Relaxed surfaces of BaCo2La2ThO8 (P4/mmm)

Miller indices refer to the conventional cell with roughly a = 4.0 Å, c = 12.7 Å. A slab's termination, or an adsorbate's site, needn't be the most stable one. Unless it was free, the lattice is the bulk crystal's, which may come from another functional.

A (001) slab (2 Ba, 4 Co, 4 La, 16 O and 2 Th atoms), relaxed in r2SCAN with the first 14 atoms held:
28
Lattice="5.6067 0 0 0 5.6864 0 0 0 28.7763" pbc="T T F"
Th 0 0 12.459
Th 2.803 2.843 12.459
O 1.402 1.422 13.85
O 4.205 1.422 13.85
O 1.402 4.265 13.85
O 4.205 4.265 13.85
La 2.803 0 15.135
La 0 2.843 15.135
Co 0 0 17.018
O 1.402 1.422 17.006
O 4.205 1.422 17.006
Co 2.803 2.843 17.018
O 1.402 4.265 17.006
O 4.205 4.265 17.006
Co 0 0 7.835
O 1.166 1.188 8.247
O 4.441 4.498 8.247
La 2.803 0 9.775
La 0 2.843 9.772
O 4.202 1.425 10.983
O 1.404 4.262 10.983
O 1.409 1.43 11.142
O 4.198 4.257 11.142
Ba 2.803 0 18.936
Ba 0 2.843 18.946
O 4.445 1.184 20.489
O 1.162 4.503 20.489
Co 0 0 20.896

A (001) slab (2 Ba, 4 Co, 4 La, 16 O and 2 Th atoms), relaxed in r2SCAN with the first 10 atoms held:
28
Lattice="5.6067 0 0 0 5.6864 0 0 0 28.7637" pbc="T T F"
O 1.402 1.422 12.991
O 4.205 1.422 12.991
O 1.402 4.265 12.991
O 4.205 4.265 12.991
Th 0 0 14.382
Th 2.803 2.843 14.382
O 1.402 1.422 15.772
O 4.205 1.422 15.772
O 1.402 4.265 15.772
O 4.205 4.265 15.772
Ba 2.803 0 8.262
Co 0 0 9.779
O 1.423 1.397 9.843
O 4.183 1.397 9.843
Co 2.803 2.843 9.767
O 1.423 4.289 9.843
O 4.183 4.289 9.843
La 0 2.843 11.653
La 2.803 0 11.755
La 2.803 0 17.008
La 0 2.843 17.111
O 1.423 1.397 18.92
O 4.183 1.397 18.92
O 1.423 4.289 18.92
O 4.183 4.289 18.92
Co 0 0 18.985
Co 2.803 2.843 18.996
Ba 2.803 0 20.502

A (001) slab (2 Ba, 4 Co, 4 La, 16 O and 2 Th atoms, net moment 0.4 μB), relaxed in r2SCAN with the first 8 atoms held:
28
Lattice="5.6067 0 0 0 5.6864 0 0 0 26.841" pbc="T T F"
Th 0 0 12.459
Th 2.803 2.843 12.459
O 1.402 1.422 13.85
O 4.205 1.422 13.85
O 1.402 4.265 13.85
O 4.205 4.265 13.85
La 2.803 0 15.135
La 0 2.843 15.135
Co 0 0 7.868
Co 2.803 2.843 7.884
O 1.414 1.436 8.103
O 4.192 1.436 8.103
O 1.414 4.25 8.103
O 4.192 4.25 8.103
La 2.803 0 9.756
La 0 2.843 9.756
O 1.402 1.421 11.13
O 4.205 1.421 11.13
O 1.402 4.265 11.13
O 4.205 4.265 11.13
Co 0 0 17.146
Co 2.803 2.843 17.146
O 1.402 1.422 17.156
O 4.205 1.422 17.156
O 1.402 4.265 17.156
O 4.205 4.265 17.156
Ba 2.803 0 18.812
Ba 0 2.843 18.812

A (103) slab (8 Ba, 16 Co, 16 La, 64 O and 8 Th atoms, net moment 0.8 μB), relaxed in r2SCAN with the first 48 atoms held:
112
Lattice="7.9856 0 0 -0.169 17.6497 0 0 0 27.5297" pbc="T T F"
O 3.852 12.556 11.929
O 7.845 12.556 11.929
La 1.912 6.86 12.102
La 5.905 6.86 12.102
O 1.94 4.131 12.299
Co 3.936 4.121 12.29
O 5.933 4.131 12.299
Co 7.929 4.121 12.29
Ba 1.968 1.355 12.452
Ba 5.961 1.355 12.452
Th 3.88 10.179 12.452
Th 7.873 10.179 12.452
O 1.827 16.228 12.604
Co 3.824 16.237 12.613
O 5.82 16.228 12.604
Co 7.817 16.237 12.613
La 1.856 13.499 12.801
La 5.848 13.499 12.801
O 3.908 7.803 12.974
O 7.901 7.803 12.974
O 1.884 11.201 13.395
O 5.877 11.201 13.395
O 3.965 2.776 13.765
O 7.957 2.776 13.765
O -0.141 14.874 14.071
O 3.852 14.874 14.071
O 1.94 6.449 14.44
O 5.933 6.449 14.44
O -0.084 9.846 14.861
O 3.908 9.846 14.861
La 1.968 4.15 15.034
La 5.961 4.15 15.034
Co 0 1.412 15.223
O 1.996 1.421 15.231
Co 3.993 1.412 15.223
O 5.989 1.421 15.231
Th -0.056 7.47 15.384
Th 3.936 7.47 15.384
Ba 1.856 16.295 15.384
Ba 5.848 16.295 15.384
Co -0.113 13.528 15.545
O 1.884 13.519 15.537
Co 3.88 13.528 15.545
O 5.877 13.519 15.537
La 1.912 10.79 15.734
La 5.905 10.79 15.734
O -0.028 5.094 15.906
O 3.965 5.094 15.906
O 7.887 8.321 8.382
O 1.864 11.978 8.632
O 5.879 11.969 8.634
O 3.788 2.682 8.902
O 7.958 2.69 8.933
O 3.847 15.185 8.982
O 7.819 15.222 9.002
La 1.794 9.61 9.189
La 5.972 9.642 9.184
Ba 1.888 4.252 9.316
Ba 5.88 3.967 9.382
O 5.726 6.938 9.418
Co 7.726 6.902 9.417
O 2.263 7.081 9.38
Co 3.97 6.743 9.532
Th 3.856 12.858 9.55
Th 7.848 12.917 9.559
O 2.073 0.926 9.741
O 5.66 1.109 9.782
Co 3.891 1.218 9.803
La 1.854 16.104 9.781
La 5.811 16.156 9.8
Co 0.165 1.261 9.868
O 3.885 10.49 10.02
O 7.867 10.594 10.096
O 1.857 13.925 10.525
O 5.84 13.956 10.525
O 7.91 5.604 10.774
O 3.908 5.441 10.977
O 7.744 17.543 11.117
O 3.765 17.486 11.155
O 1.873 9.203 11.52
O 5.902 9.194 11.505
O 1.935 8.42 16.373
O 5.929 8.42 16.373
O 0.03 0.242 16.663
O 4 0.068 16.851
O -0.089 12.154 16.926
O 3.916 12.182 16.981
O 1.978 3.668 17.335
O 5.975 3.69 17.335
O -0.049 7.136 17.854
O 3.945 7.143 17.856
La 2.005 1.455 17.985
La 6.007 1.48 18.001
Co 7.801 16.481 18.014
Co 4.017 16.283 18.067
O 1.528 16.215 18.164
O 6.04 16.446 18.203
Th -0.024 4.699 18.276
Th 3.968 4.7 18.275
Ba 1.933 13.545 18.316
Ba 5.898 13.484 18.31
Co -0.034 10.784 18.478
Co 3.915 10.792 18.46
La 1.944 7.969 18.612
La 5.943 7.977 18.612
O 1.961 10.571 18.593
O 5.862 10.588 18.57
O -0.001 2.427 18.841
O 3.988 2.427 18.825
O 3.92 14.807 18.998
O 1.959 5.66 19.196
O 5.949 5.665 19.201

A (103) slab (8 Ba, 16 Co, 16 La, 64 O and 8 Th atoms, net moment 1 μB), relaxed in r2SCAN with the first 48 atoms held:
112
Lattice="7.9856 0 0 -0.169 17.6497 0 0 0 27.5297" pbc="T T F"
O 3.852 12.556 11.929
O 7.845 12.556 11.929
La 1.912 6.86 12.102
La 5.905 6.86 12.102
O 1.94 4.131 12.299
Co 3.936 4.121 12.29
O 5.933 4.131 12.299
Co 7.929 4.121 12.29
Ba 1.968 1.355 12.452
Ba 5.961 1.355 12.452
Th 3.88 10.179 12.452
Th 7.873 10.179 12.452
O 1.827 16.228 12.604
Co 3.824 16.237 12.613
O 5.82 16.228 12.604
Co 7.817 16.237 12.613
La 1.856 13.499 12.801
La 5.848 13.499 12.801
O 3.908 7.803 12.974
O 7.901 7.803 12.974
O 1.884 11.201 13.395
O 5.877 11.201 13.395
O 3.965 2.776 13.765
O 7.957 2.776 13.765
O -0.141 14.874 14.071
O 3.852 14.874 14.071
O 1.94 6.449 14.44
O 5.933 6.449 14.44
O -0.084 9.846 14.861
O 3.908 9.846 14.861
La 1.968 4.15 15.034
La 5.961 4.15 15.034
Co 0 1.412 15.223
O 1.996 1.421 15.231
Co 3.993 1.412 15.223
O 5.989 1.421 15.231
Th -0.056 7.47 15.384
Th 3.936 7.47 15.384
Ba 1.856 16.295 15.384
Ba 5.848 16.295 15.384
Co -0.113 13.528 15.545
O 1.884 13.519 15.537
Co 3.88 13.528 15.545
O 5.877 13.519 15.537
La 1.912 10.79 15.734
La 5.905 10.79 15.734
O -0.028 5.094 15.906
O 3.965 5.094 15.906
O 7.887 8.323 8.379
O 1.864 11.976 8.63
O 5.877 11.966 8.632
O -0.016 2.699 8.95
O 3.796 2.714 8.993
O 3.846 15.184 8.991
O 7.817 15.217 8.998
La 1.794 9.612 9.188
La 5.97 9.642 9.184
Ba 1.881 4.274 9.307
Ba 5.898 3.97 9.381
O 5.729 6.938 9.419
Co 7.726 6.909 9.418
O 2.267 7.089 9.379
Co 3.973 6.746 9.536
Th 3.856 12.858 9.551
Th 7.846 12.915 9.559
O 2.094 0.889 9.709
O 5.655 1.079 9.755
Co 3.888 1.215 9.826
La 1.846 16.096 9.782
La 5.813 16.162 9.799
Co 0.184 1.249 9.865
O 3.885 10.49 10.022
O 7.866 10.593 10.097
O 1.854 13.916 10.527
O 5.841 13.953 10.526
O 7.912 5.611 10.778
O 3.908 5.454 10.988
O 7.751 17.531 11.12
O 3.767 17.512 11.185
O 1.873 9.204 11.521
O 5.902 9.194 11.507
O 1.936 8.422 16.377
O 5.929 8.422 16.376
O 0.03 0.242 16.665
O 4 0.068 16.855
O -0.09 12.151 16.931
O 3.915 12.181 16.987
O 1.979 3.669 17.337
O 5.975 3.69 17.336
O -0.048 7.136 17.856
O 3.946 7.143 17.858
La 2.005 1.454 17.984
La 6.008 1.479 17.999
Co 7.802 16.482 18.015
Co 4.018 16.284 18.07
O 1.529 16.217 18.168
O 6.041 16.442 18.205
Th -0.023 4.697 18.275
Th 3.969 4.698 18.275
Ba 5.9 13.493 18.31
Ba 1.932 13.554 18.316
Co -0.029 10.789 18.479
Co 3.915 10.799 18.459
La 1.945 7.964 18.614
La 5.944 7.974 18.614
O 1.967 10.574 18.602
O 5.854 10.59 18.577
O -0.001 2.426 18.841
O 3.989 2.427 18.825
O 3.92 14.807 19.002
O 1.959 5.66 19.197
O 5.95 5.665 19.201

A (102) slab (8 Ba, 16 Co, 16 La, 64 O and 8 Th atoms, net moment 4 μB), relaxed in r2SCAN with the first 42 atoms held:
112
Lattice="7.9856 0 0 3.8802 15.2254 0 0 0 29.3973" pbc="T T F"
O 2.053 2.241 12.27
O 6.046 2.241 12.27
O 3.965 13.733 12.314
O 7.957 13.733 12.314
La 2.025 6.75 12.703
La 6.017 6.75 12.703
Th 4.049 3.425 12.999
Th 8.042 3.425 12.999
La 2.081 0.1 13.295
La 6.074 0.1 13.295
O 2.053 4.609 13.728
O 6.046 4.609 13.728
O 4.021 8.343 13.684
O 8.014 8.343 13.684
O 4.077 1.194 13.969
O 8.07 1.194 13.969
Co 3.993 12.675 14.007
O 5.989 12.686 14.014
Co 7.986 12.675 14.007
O 9.982 12.686 14.014
Ba 6.017 9.991 14.699
Ba 10.01 9.991 14.699
O 4.077 3.562 15.428
O 8.07 3.562 15.428
O 2.053 7.296 15.383
Co 4.049 7.307 15.39
O 6.046 7.296 15.383
Co 8.042 7.307 15.39
O 2.109 0.147 15.669
O 6.102 0.147 15.669
O 4.021 11.639 15.714
O 8.014 11.639 15.714
La 2.081 4.657 16.102
La 6.074 4.657 16.102
Th 4.105 1.331 16.398
Th 8.098 1.331 16.398
La 6.017 13.232 16.695
La 10.01 13.232 16.695
O 2.109 2.515 17.128
O 6.102 2.515 17.128
O 4.077 6.249 17.083
O 8.07 6.249 17.083
Ba 9.967 14.296 8.113
O 5.782 11.322 8.218
O 3.991 7.62 8.589
O 8.011 7.641 8.631
Co 4.066 11.39 8.648
O 10.379 11.908 8.579
O 2.031 4.383 8.89
O 6.033 4.386 8.895
Co 7.415 11.189 8.884
O 7.981 0.592 9.205
La 5.952 8.645 9.208
O 4.195 0.543 9.271
La 9.996 8.713 9.276
Th 4.006 5.462 9.627
Th 8.029 5.479 9.627
La 2.038 2.159 9.883
La 6.042 2.256 9.928
O 4.011 10.244 10.322
O 8.191 10.339 10.264
O 2.029 6.719 10.353
O 5.998 6.695 10.354
O 4.024 3.298 10.59
O 8.053 3.302 10.597
O 10.155 14.643 10.696
Co 7.82 14.718 10.693
Co 3.972 14.769 10.671
O 5.804 14.891 10.79
Ba 9.972 12.008 11.256
Ba 5.874 12.133 11.264
O 6.067 9.375 11.883
O 4.027 5.65 11.999
O 8.017 5.658 11.993
Co 4.03 9.336 11.983
Co 8.009 9.348 11.98
O 9.997 9.278 11.996
Co 4.012 10.646 17.414
Co 8.019 10.634 17.417
O 6.03 10.704 17.402
O 4.015 14.332 17.398
O 8.011 14.324 17.405
O 9.96 10.607 17.515
Ba 2.168 7.849 18.134
Ba 6.056 7.974 18.141
O 2.238 5.091 18.607
Co 4.07 5.213 18.727
O 5.873 5.339 18.701
Co 8.208 5.264 18.704
O 4.095 1.455 18.801
O 8.124 1.458 18.807
O 6.013 13.263 19.044
O 10.03 13.287 19.043
O 7.836 9.644 19.133
O 4.031 9.738 19.075
La 6.106 2.501 19.469
La 2.124 2.598 19.514
Th 4.036 14.52 19.77
Th 7.998 14.503 19.771
O 7.953 4.214 20.126
La 6.032 11.269 20.121
O 4.166 4.165 20.193
La 10.075 11.337 20.19
O 2.131 0.373 20.507
O 6.114 0.371 20.502
Co 8.612 8.793 20.514
Co 3.975 8.593 20.749
O 5.648 8.074 20.818
O 8.016 12.341 20.766
O 4.05 12.362 20.809
O 2.26 8.66 21.179
Ba 6.06 5.686 21.284

A (101) slab (6 Ba, 12 Co, 12 La, 48 O and 6 Th atoms), relaxed in r2SCAN with the first 28 atoms held:
84
Lattice="7.9856 0 0 -0.0563 13.5645 0 0 0 28.3859" pbc="T T F"
O 0.028 6.936 12.694
O 4.021 6.936 12.694
Co 0.056 0.662 12.851
O 2.053 0.674 12.855
Co 4.049 0.662 12.851
O 6.046 0.674 12.855
La 2.025 8.164 13.073
La 6.017 8.164 13.073
O 0.028 9.952 13.623
O 4.021 9.952 13.623
O 2.053 3.691 13.784
O 6.046 3.691 13.784
Th 0.056 5.02 14.193
Th 4.049 5.02 14.193
Ba 2.025 11.802 14.193
Ba 6.017 11.802 14.193
O 2.053 6.349 14.602
O 6.046 6.349 14.602
O 0.084 0.087 14.763
O 4.077 0.087 14.763
La 2.081 1.875 15.313
La 6.074 1.875 15.313
Co 0.056 9.377 15.535
O 2.053 9.365 15.531
Co 4.049 9.377 15.535
O 6.046 9.365 15.531
O 0.084 3.103 15.691
O 4.077 3.103 15.691
O 2.068 11.537 7.898
O 6.061 11.537 7.898
Co 0.202 11.53 8.067
Co 4.195 11.53 8.067
O 0.054 8.091 8.948
O 4.047 8.091 8.948
La 2.064 9.246 9.303
La 6.056 9.246 9.303
O 0.036 11.123 9.899
O 4.029 11.123 9.899
O 2.04 4.947 9.984
O 6.032 4.947 9.984
Ba 2.012 13.06 10.349
Ba 6.005 13.06 10.349
Th 0.043 6.186 10.426
Th 4.035 6.186 10.426
O 2.041 7.531 10.83
O 6.034 7.531 10.83
O 0.034 1.24 11.03
O 4.027 1.24 11.03
La 2.034 3.08 11.479
La 6.027 3.08 11.479
O 2.036 10.515 11.671
O 6.028 10.515 11.671
Co 0.053 10.542 11.759
Co 4.046 10.542 11.759
O 0.045 4.295 11.889
O 4.038 4.295 11.889
O 0.068 5.744 16.497
O 4.061 5.744 16.497
Co 0.003 13.062 16.627
Co 3.996 13.062 16.627
O 2.014 13.089 16.714
O 6.006 13.089 16.714
La 2.071 6.959 16.906
La 6.064 6.959 16.906
O 0.078 8.799 17.356
O 4.071 8.799 17.356
O 2.065 2.508 17.555
O 6.058 2.508 17.555
Th 0.07 3.854 17.959
Th 4.063 3.854 17.959
Ba 2.037 10.544 18.037
Ba 6.03 10.544 18.037
O 2.066 5.092 18.402
O 6.059 5.092 18.402
O 0.02 12.481 18.486
O 4.013 12.481 18.486
La 2.042 0.794 19.083
La 6.035 0.794 19.083
O 0.059 1.948 19.438
O 4.051 1.948 19.438
Co 3.847 12.074 20.319
Co 7.84 12.074 20.319
O 1.981 12.067 20.488
O 5.974 12.067 20.488
